Relaxed structures from a DFT study of Mn on Au's site at the intrinsic stacking fault on (111) in Au (Fm-3m)

They can include metastable forms and reference structures, such as a clean host or a free molecule. Learned potentials proposed many of the starting structures, and made any amorphous part.

A guest at one site (Au131Mn, net moment 4.5 μB), relaxed in r2SCAN:
132
Lattice="8.7494 -5.0515 0 0 10.1029 0 0 0 26.2413" pbc="T T T"
Au 2.916 0.019 0.007
Au 1.475 2.516 0.007
Au 4.358 2.516 0.007
Au 5.833 -3.368 2.361
Au 1.476 -0.812 2.36
Au 4.357 -0.812 2.36
Au 7.291 -0.842 2.361
Au 0.035 1.684 2.36
Mn 2.916 1.684 2.361
Au 5.798 1.684 2.36
Au 1.476 4.179 2.36
Au 4.357 4.179 2.36
Au 7.291 4.21 2.361
Au 0 6.735 2.361
Au 2.916 6.735 2.361
Au 7.294 -4.21 4.737
Au 5.831 -1.681 4.737
Au 8.745 -1.682 4.746
Au 7.288 0.842 4.737
Au 1.475 0.851 4.713
Au 4.358 0.851 4.713
Au 2.916 3.349 4.713
Au 5.837 3.37 4.746
Au 1.46 5.891 4.737
Au 4.373 5.891 4.737
Au 0.001 8.422 4.737
Au 2.916 8.414 4.746
Au 4.376 -2.525 7.122
Au 7.292 -2.527 7.122
Au 2.916 0.003 7.117
Au 5.834 -0.001 7.122
Au 1.461 2.524 7.117
Au 4.372 2.524 7.117
Au 7.291 2.524 7.122
Au 0.002 5.052 7.122
Au 2.916 5.053 7.122
Au 5.831 5.052 7.122
Au 8.748 5.051 7.122
Au 1.457 7.578 7.122
Au 5.833 -3.368 9.505
Au 1.457 -0.842 9.501
Au 4.375 -0.842 9.501
Au 7.294 -0.844 9.507
Au 0 1.683 9.501
Au 2.916 1.684 9.502
Au 5.833 1.683 9.501
Au 1.459 4.21 9.501
Au 4.374 4.21 9.501
Au 7.288 4.208 9.507
Au 0 6.735 9.505
Au 2.916 6.739 9.507
Au 7.292 -4.209 11.896
Au 2.916 -1.682 11.898
Au 5.832 -1.683 11.896
Au 1.458 0.842 11.893
Au 4.375 0.842 11.893
Au 7.29 0.842 11.896
Au 0.002 3.367 11.898
Au 2.916 3.368 11.893
Au 5.831 3.367 11.898
Au 1.458 5.892 11.896
Au 4.375 5.892 11.896
Au 0.001 8.42 11.896
Au 5.833 -3.368 14.301
Au 1.457 -0.841 14.302
Au 4.376 -0.841 14.302
Au 7.292 -0.843 14.301
Au 0 1.682 14.302
Au 2.916 1.684 14.298
Au 5.833 1.682 14.302
Au 1.46 4.21 14.302
Au 4.373 4.21 14.302
Au 7.29 4.209 14.301
Au 0 6.735 14.301
Au 2.916 6.737 14.301
Au 7.291 -4.21 16.694
Au 2.916 -1.683 16.693
Au 5.833 -1.684 16.694
Au 1.46 0.843 16.694
Au 4.373 0.843 16.694
Au 7.291 0.842 16.694
Au 0.001 3.367 16.693
Au 2.916 3.366 16.694
Au 5.832 3.367 16.693
Au 1.458 5.894 16.694
Au 4.375 5.894 16.694
Au 0 8.419 16.694
Au 4.375 -2.525 19.075
Au 7.292 -2.526 19.075
Au 0.001 0.001 19.073
Au 2.916 0 19.078
Au 5.832 0.001 19.073
Au 1.458 2.526 19.078
Au 4.375 2.526 19.078
Au 7.29 2.525 19.075
Au 2.916 5.05 19.073
Au 0.001 5.051 19.075
Au 5.832 5.051 19.075
Au 1.458 7.578 19.075
Au 5.833 -3.368 21.456
Au 1.459 -0.842 21.46
Au 4.374 -0.842 21.46
Au 7.288 -0.84 21.454
Au 0 1.684 21.46
Au 2.916 1.684 21.459
Au 5.833 1.684 21.46
Au 1.458 4.209 21.46
Au 4.375 4.209 21.46
Au 7.294 4.211 21.454
Au 0 6.735 21.456
Au 2.916 6.732 21.454
Au 7.292 -4.208 23.839
Au 5.831 -1.684 23.839
Au 8.748 -1.683 23.84
Au 1.461 0.844 23.844
Au 4.372 0.844 23.844
Au 7.291 0.844 23.839
Au 2.916 3.364 23.844
Au 5.834 3.368 23.84
Au 1.457 5.892 23.839
Au 4.376 5.892 23.839
Au 0.002 8.419 23.839
Au 2.916 8.418 23.84
Au 4.373 -2.523 26.226
Au 7.294 -2.526 26.226
Au 5.837 -0.002 26.216
Au 7.288 2.526 26.226
Au 0.001 5.049 26.226
Au 5.832 5.049 26.226
Au 8.745 5.049 26.216
Au 2.916 5.056 26.216
Au 1.46 7.58 26.226

A guest at one site (Au131Mn, net moment 4.6 μB), relaxed in r2SCAN:
132
Lattice="8.7494 -5.0515 0 0 10.1029 0 0 0 26.2413" pbc="T T T"
Au 5.834 -3.368 2.362
Au 1.458 -0.842 2.364
Au 4.374 -0.841 2.36
Au 7.292 -0.842 2.362
Au 0 1.684 2.364
Au 2.917 1.684 2.364
Au 5.832 1.683 2.362
Au 1.458 4.209 2.36
Au 4.374 4.209 2.362
Au 7.292 4.21 2.36
Au 0 6.736 2.362
Au 2.917 6.736 2.362
Au 7.292 -4.209 4.746
Au 2.915 -1.684 4.746
Au 5.83 -1.682 4.74
Au 1.458 0.842 4.747
Au 4.374 0.843 4.746
Au 7.291 0.842 4.743
Au 0 3.367 4.746
Au 2.917 3.367 4.746
Au 5.836 3.369 4.74
Au 1.458 5.89 4.74
Au 4.375 5.893 4.743
Au 0.001 8.419 4.746
Au 4.372 -2.525 7.125
Au 7.291 -2.525 7.127
Au 0.003 0.002 7.134
Au 2.913 0.002 7.134
Au 5.831 0.002 7.125
Au 1.458 2.522 7.134
Au 4.375 2.526 7.127
Au 7.294 2.526 7.125
Au -0.001 5.049 7.125
Au 2.917 5.049 7.125
Au 5.835 5.053 7.125
Au 1.458 7.577 7.127
Au 5.835 -3.367 9.508
Au 1.458 -0.822 9.54
Au 4.379 -0.844 9.505
Au 7.291 -0.844 9.508
Au 0.017 1.674 9.54
Au 2.9 1.674 9.54
Au 5.831 1.685 9.508
Au 1.458 4.214 9.505
Au 4.375 4.208 9.508
Au 7.287 4.207 9.505
Au 0.002 6.736 9.508
Au 2.915 6.736 9.508
Au 7.327 -4.214 11.897
Au 2.903 -1.651 11.897
Au 5.837 -1.686 11.897
Mn 1.458 0.842 11.906
Au 4.339 0.837 11.897
Au 7.291 0.842 11.894
Au 0.022 3.339 11.897
Au 2.895 3.339 11.897
Au 5.829 3.365 11.897
Au 1.458 5.898 11.897
Au 4.375 5.893 11.894
Au 0.014 8.452 11.897
Au 5.833 -3.367 14.297
Au 1.458 -0.826 14.268
Au 4.378 -0.844 14.305
Au 7.291 -0.843 14.297
Au 0.014 1.676 14.268
Au 2.902 1.676 14.268
Au 5.832 1.684 14.297
Au 1.458 4.213 14.305
Au 4.375 4.209 14.297
Au 7.288 4.208 14.305
Au 0.001 6.736 14.297
Au 2.916 6.736 14.297
Au 7.292 -4.208 16.69
Au 5.833 -1.684 16.69
Au 8.748 -1.686 16.69
Au 1.458 0.842 16.683
Au 4.374 0.844 16.69
Au 7.291 0.842 16.691
Au 2.918 3.366 16.69
Au 5.833 3.367 16.69
Au 1.458 5.894 16.69
Au 4.375 5.893 16.691
Au 0.002 8.419 16.69
Au 2.914 8.419 16.69
Au 4.377 -2.526 19.074
Au 7.291 -2.526 19.072
Au 0 0 19.07
Au 2.916 0 19.07
Au 5.834 -0.001 19.074
Au 1.458 2.525 19.07
Au 4.374 2.526 19.072
Au 7.289 2.525 19.074
Au 5.831 5.05 19.074
Au 0.001 5.054 19.074
Au 2.916 5.054 19.074
Au 1.458 7.577 19.072
Au 5.834 -3.369 21.456
Au 1.458 -0.842 21.453
Au 4.374 -0.842 21.453
Au 7.293 -0.842 21.456
Au 0 1.684 21.453
Au 2.916 1.684 21.453
Au 5.832 1.683 21.456
Au 1.458 4.209 21.453
Au 4.373 4.209 21.456
Au 7.292 4.21 21.453
Au 0 6.737 21.456
Au 2.917 6.737 21.456
Au 7.291 -4.21 23.838
Au 2.917 -1.683 23.838
Au 5.833 -1.684 23.837
Au 1.458 0.842 23.834
Au 4.375 0.841 23.838
Au 7.291 0.842 23.837
Au 0.001 3.368 23.838
Au 2.916 3.368 23.838
Au 5.833 3.368 23.837
Au 1.458 5.893 23.837
Au 4.375 5.893 23.837
Au -0.001 8.42 23.838
Au 4.375 -2.526 26.22
Au 7.291 -2.526 26.219
Au 0.002 0.001 26.221
Au 2.915 0.001 26.221
Au 5.833 0 26.22
Au 1.458 2.524 26.221
Au 4.374 2.526 26.219
Au 7.291 2.526 26.22
Au 0 5.051 26.22
Au 2.916 5.051 26.22
Au 5.833 5.051 26.22
Au 1.458 7.578 26.219

A guest at one site (Au131Mn, net moment 4.6 μB), relaxed in r2SCAN:
132
Lattice="8.7494 -5.0515 0 0 10.1029 0 0 0 26.2413" pbc="T T T"
Au 5.833 -3.368 2.361
Au 1.459 -0.842 2.365
Au 4.374 -0.842 2.365
Au 7.288 -0.84 2.358
Au 0 1.685 2.365
Au 2.916 1.684 2.365
Au 5.833 1.685 2.365
Au 1.458 4.209 2.365
Au 4.375 4.209 2.365
Au 7.294 4.211 2.358
Au 0 6.735 2.361
Au 2.916 6.731 2.358
Au 7.292 -4.208 4.744
Au 5.831 -1.684 4.744
Au 8.748 -1.683 4.745
Au 7.291 0.844 4.744
Au 5.834 3.368 4.745
Au 1.457 5.892 4.744
Au 4.376 5.892 4.744
Au 0.002 8.419 4.744
Au 2.916 8.418 4.745
Au 1.461 0.844 4.75
Au 4.372 0.844 4.75
Au 2.916 3.364 4.75
Au 4.373 -2.522 7.13
Au 7.295 -2.526 7.13
Au 5.838 -0.003 7.12
Au 7.287 2.526 7.13
Au 0.002 5.048 7.13
Au 5.831 5.048 7.13
Au 8.745 5.049 7.12
Au 2.916 5.057 7.12
Au 1.46 7.581 7.13
Au 2.916 0.02 7.156
Au 1.476 2.516 7.156
Au 4.357 2.516 7.156
Au 5.833 -3.368 9.503
Au 1.476 -0.811 9.506
Au 4.357 -0.811 9.506
Au 7.292 -0.843 9.505
Au 0.035 1.684 9.506
Mn 2.916 1.684 9.514
Au 5.797 1.684 9.506
Au 1.476 4.179 9.506
Au 4.357 4.179 9.506
Au 7.29 4.209 9.505
Au 0 6.735 9.503
Au 2.916 6.737 9.505
Au 7.295 -4.208 11.888
Au 5.83 -1.682 11.888
Au 8.745 -1.681 11.904
Au 7.288 0.843 11.888
Au 1.473 0.851 11.867
Au 4.36 0.851 11.867
Au 2.916 3.35 11.867
Au 5.838 3.37 11.904
Au 1.459 5.89 11.888
Au 4.374 5.89 11.888
Au 0.003 8.421 11.888
Au 2.916 8.413 11.904
Au 5.833 -3.368 14.295
Au 1.458 -0.842 14.3
Au 4.375 -0.842 14.3
Au 7.287 -0.84 14.298
Au 0 1.684 14.3
Au 2.916 1.684 14.293
Au 5.833 1.684 14.3
Au 1.458 4.21 14.3
Au 4.374 4.21 14.3
Au 7.295 4.212 14.298
Au 0 6.735 14.295
Au 2.916 6.731 14.298
Au 7.29 -4.21 16.692
Au 5.834 -1.685 16.692
Au 8.748 -1.683 16.692
Au 1.459 0.842 16.69
Au 4.374 0.842 16.69
Au 7.293 0.842 16.692
Au 2.916 3.367 16.69
Au 5.835 3.369 16.692
Au 1.458 5.895 16.692
Au 4.375 5.895 16.692
Au -0.001 8.418 16.692
Au 2.916 8.417 16.692
Au 4.375 -2.524 19.075
Au 7.292 -2.527 19.075
Au 0 0 19.071
Au 2.916 0 19.072
Au 5.833 0 19.071
Au 1.458 2.526 19.072
Au 4.375 2.526 19.072
Au 7.29 2.525 19.075
Au 0.001 5.051 19.075
Au 2.916 5.052 19.071
Au 5.832 5.051 19.075
Au 1.458 7.578 19.075
Au 5.833 -3.368 21.456
Au 1.458 -0.841 21.456
Au 4.375 -0.841 21.456
Au 7.291 -0.842 21.455
Au 0 1.683 21.456
Au 2.916 1.684 21.452
Au 5.833 1.683 21.456
Au 1.459 4.21 21.456
Au 4.374 4.21 21.456
Au 7.291 4.209 21.455
Au 0 6.735 21.456
Au 2.916 6.735 21.455
Au 7.291 -4.209 23.838
Au 2.916 -1.683 23.837
Au 5.833 -1.684 23.838
Au 1.46 0.843 23.838
Au 4.373 0.843 23.838
Au 7.291 0.842 23.838
Au 0.001 3.367 23.837
Au 2.916 3.366 23.838
Au 5.832 3.367 23.837
Au 1.458 5.893 23.838
Au 4.375 5.893 23.838
Au 0 8.419 23.838
Au 4.375 -2.525 26.221
Au 7.292 -2.526 26.221
Au 0.002 0.001 26.219
Au 2.916 0 26.224
Au 5.831 0.001 26.219
Au 1.458 2.526 26.224
Au 4.375 2.526 26.224
Au 7.29 2.525 26.221
Au 2.916 5.049 26.219
Au 0.001 5.051 26.221
Au 5.832 5.051 26.221
Au 1.458 7.578 26.221

A guest at one site (Au131Mn, net moment 4.5 μB), relaxed in r2SCAN:
132
Lattice="8.7494 -5.0515 0 0 10.1029 0 0 0 26.2413" pbc="T T T"
Au 5.832 -3.367 2.363
Au 1.455 -0.84 2.367
Au 4.374 -0.84 2.362
Au 7.29 -0.843 2.362
Au 0 1.681 2.367
Au 2.918 1.685 2.363
Au 5.835 1.683 2.362
Au 1.459 4.208 2.362
Au 4.375 4.211 2.362
Au 7.294 4.211 2.367
Au 0 6.734 2.363
Au 2.915 6.735 2.362
Au 2.92 -1.686 4.739
Au 5.834 -1.687 4.748
Au 4.371 0.842 4.748
Au 7.293 0.845 4.748
Au 0 3.372 4.739
Au 2.915 3.365 4.748
Au 5.829 3.365 4.739
Au 1.457 5.896 4.748
Au 4.378 5.893 4.748
Au 7.308 -4.219 4.772
Au 1.442 0.832 4.772
Au 0 8.438 4.772
Au 7.309 -2.556 7.124
Au 4.375 -2.526 7.124
Mn 0 0 7.126
Au 2.882 0 7.124
Au 5.833 0 7.124
Au 1.441 2.496 7.124
Au 4.375 2.526 7.124
Au 7.309 2.556 7.124
Au 0 5.052 7.124
Au 2.916 5.051 7.124
Au 5.868 5.051 7.124
Au 1.441 7.607 7.124
Au 5.829 -3.365 9.509
Au 1.442 -0.833 9.476
Au 4.372 -0.842 9.499
Au 7.293 -0.844 9.499
Au 0 1.665 9.476
Au 2.921 1.686 9.509
Au 5.834 1.686 9.499
Au 1.457 4.207 9.499
Au 4.378 4.209 9.499
Au 7.307 4.219 9.476
Au 0 6.731 9.509
Au 2.915 6.738 9.499
Au 7.295 -4.212 11.89
Au 2.919 -1.685 11.894
Au 5.836 -1.684 11.895
Au 1.455 0.84 11.89
Au 4.374 0.839 11.895
Au 7.289 0.844 11.895
Au 0 3.37 11.894
Au 2.914 3.368 11.895
Au 5.831 3.366 11.894
Au 1.46 5.896 11.895
Au 4.376 5.891 11.895
Au 0 8.423 11.89
Au 5.833 -3.368 14.3
Au 1.459 -0.842 14.299
Au 4.376 -0.841 14.301
Au 7.29 -0.841 14.301
Au 0 1.685 14.299
Au 2.917 1.684 14.3
Au 5.833 1.683 14.301
Au 1.459 4.21 14.301
Au 4.374 4.21 14.301
Au 7.29 4.209 14.299
Au 0 6.735 14.3
Au 2.917 6.734 14.301
Au 7.291 -4.21 16.691
Au 2.916 -1.684 16.691
Au 5.834 -1.684 16.694
Au 1.458 0.842 16.691
Au 4.374 0.842 16.694
Au 7.291 0.843 16.694
Au 0 3.367 16.691
Au 2.916 3.367 16.694
Au 5.833 3.368 16.691
Au 1.458 5.894 16.694
Au 4.375 5.893 16.694
Au 0 8.419 16.691
Au 4.375 -2.526 19.074
Au 7.292 -2.525 19.075
Au 0 0 19.071
Au 2.916 -0.001 19.075
Au 5.833 0 19.074
Au 1.457 2.526 19.075
Au 4.375 2.526 19.074
Au 7.29 2.526 19.075
Au 0 5.052 19.074
Au 2.916 5.051 19.074
Au 5.833 5.05 19.075
Au 1.459 7.578 19.075
Au 5.833 -3.368 21.455
Au 1.457 -0.841 21.456
Au 4.375 -0.842 21.457
Au 7.291 -0.842 21.457
Au 0 1.682 21.456
Au 2.916 1.684 21.455
Au 5.833 1.684 21.457
Au 1.458 4.21 21.457
Au 4.375 4.21 21.457
Au 7.293 4.21 21.456
Au 0 6.736 21.455
Au 2.916 6.735 21.457
Au 7.291 -4.209 23.841
Au 2.915 -1.683 23.837
Au 5.834 -1.685 23.839
Au 1.458 0.842 23.841
Au 4.374 0.842 23.839
Au 7.291 0.843 23.839
Au 0 3.366 23.837
Au 2.916 3.367 23.839
Au 5.834 3.368 23.837
Au 1.458 5.894 23.839
Au 4.376 5.893 23.839
Au 0 8.419 23.841
Au 4.372 -2.524 26.217
Au 7.29 -2.526 26.223
Au 0 0 26.223
Au 2.917 0.001 26.223
Au 5.833 0 26.22
Au 1.459 2.526 26.223
Au 4.378 2.528 26.217
Au 7.292 2.525 26.223
Au 0 5.048 26.217
Au 2.916 5.051 26.22
Au 5.833 5.052 26.223
Au 1.458 7.577 26.223

A guest at one site (Au131Mn, net moment 4.5 μB), relaxed in r2SCAN:
132
Lattice="8.7494 -5.0515 0 0 10.1029 0 0 0 26.2413" pbc="T T T"
Au 1.441 -0.832 2.331
Au 0 1.664 2.331
Au 7.308 4.219 2.331
Au 5.828 -3.365 2.364
Au 4.371 -0.842 2.354
Au 7.293 -0.845 2.354
Au 2.921 1.687 2.364
Au 5.835 1.687 2.354
Au 1.457 4.206 2.354
Au 4.378 4.21 2.354
Au 0 6.73 2.364
Au 2.915 6.738 2.354
Au 7.294 -4.211 4.735
Au 2.918 -1.685 4.74
Au 5.835 -1.683 4.741
Au 1.455 0.84 4.735
Au 4.374 0.84 4.741
Au 7.29 0.843 4.741
Au 0 3.37 4.74
Au 2.915 3.368 4.741
Au 5.831 3.367 4.74
Au 1.46 5.895 4.741
Au 4.375 5.891 4.741
Au 0 8.422 4.735
Au 4.378 -2.528 7.126
Au 7.292 -2.525 7.12
Au 0 0 7.12
Au 2.917 -0.001 7.12
Au 5.833 0 7.124
Au 1.458 2.526 7.12
Au 4.371 2.524 7.126
Au 7.29 2.526 7.12
Au 0 5.056 7.126
Au 2.916 5.051 7.124
Au 5.833 5.051 7.12
Au 1.459 7.577 7.12
Au 5.834 -3.368 9.506
Au 1.458 -0.842 9.501
Au 4.374 -0.841 9.504
Au 7.291 -0.843 9.504
Au 0 1.684 9.501
Au 2.915 1.683 9.506
Au 5.834 1.684 9.504
Au 1.458 4.208 9.504
Au 4.376 4.21 9.504
Au 7.291 4.209 9.501
Au 0 6.737 9.506
Au 2.916 6.736 9.504
Au 7.292 -4.21 11.896
Au 2.916 -1.684 11.898
Au 5.833 -1.684 11.896
Au 1.457 0.841 11.896
Au 4.375 0.842 11.896
Au 7.291 0.842 11.896
Au 0 3.367 11.898
Au 2.916 3.368 11.896
Au 5.833 3.368 11.898
Au 1.459 5.893 11.896
Au 4.374 5.893 11.896
Au 0 8.421 11.896
Au 5.833 -3.368 14.301
Au 1.457 -0.841 14.303
Au 4.375 -0.842 14.302
Au 7.291 -0.842 14.302
Au 0 1.682 14.303
Au 2.916 1.684 14.301
Au 5.833 1.684 14.302
Au 1.459 4.21 14.302
Au 4.374 4.21 14.302
Au 7.292 4.21 14.303
Au 0 6.736 14.301
Au 2.916 6.735 14.302
Au 7.291 -4.209 16.697
Au 2.915 -1.683 16.692
Au 5.834 -1.684 16.694
Au 1.458 0.842 16.697
Au 4.374 0.841 16.694
Au 7.291 0.843 16.694
Au 0 3.366 16.692
Au 2.916 3.367 16.694
Au 5.834 3.368 16.692
Au 1.458 5.894 16.694
Au 4.376 5.893 16.694
Au 0 8.419 16.697
Au 4.371 -2.524 19.072
Au 7.29 -2.526 19.079
Au 0 0 19.079
Au 2.917 0.001 19.079
Au 5.833 0 19.074
Au 1.459 2.526 19.079
Au 4.378 2.528 19.072
Au 7.292 2.525 19.079
Au 0 5.047 19.072
Au 2.916 5.051 19.074
Au 5.833 5.052 19.079
Au 1.458 7.577 19.079
Au 5.831 -3.367 21.458
Au 1.455 -0.84 21.463
Au 4.374 -0.84 21.458
Au 7.29 -0.843 21.458
Au 0 1.681 21.463
Au 2.918 1.685 21.458
Au 5.835 1.683 21.458
Au 1.46 4.208 21.458
Au 4.375 4.211 21.458
Au 7.294 4.211 21.463
Au 0 6.733 21.458
Au 2.915 6.735 21.458
Au 2.921 -1.687 23.834
Au 5.835 -1.687 23.844
Au 4.371 0.842 23.844
Au 7.293 0.845 23.844
Au 0 3.373 23.834
Au 2.915 3.365 23.844
Au 5.828 3.365 23.834
Au 1.457 5.896 23.844
Au 4.378 5.893 23.844
Au 7.308 -4.219 23.867
Au 1.441 0.832 23.867
Au 0 8.438 23.867
Au 7.309 -2.557 26.22
Au 4.375 -2.526 26.22
Mn 0 0 26.22
Au 2.881 0 26.22
Au 5.833 0 26.22
Au 1.44 2.495 26.22
Au 4.375 2.526 26.22
Au 7.309 2.557 26.22
Au 0 5.051 26.22
Au 2.916 5.051 26.22
Au 5.869 5.051 26.22
Au 1.44 7.608 26.22
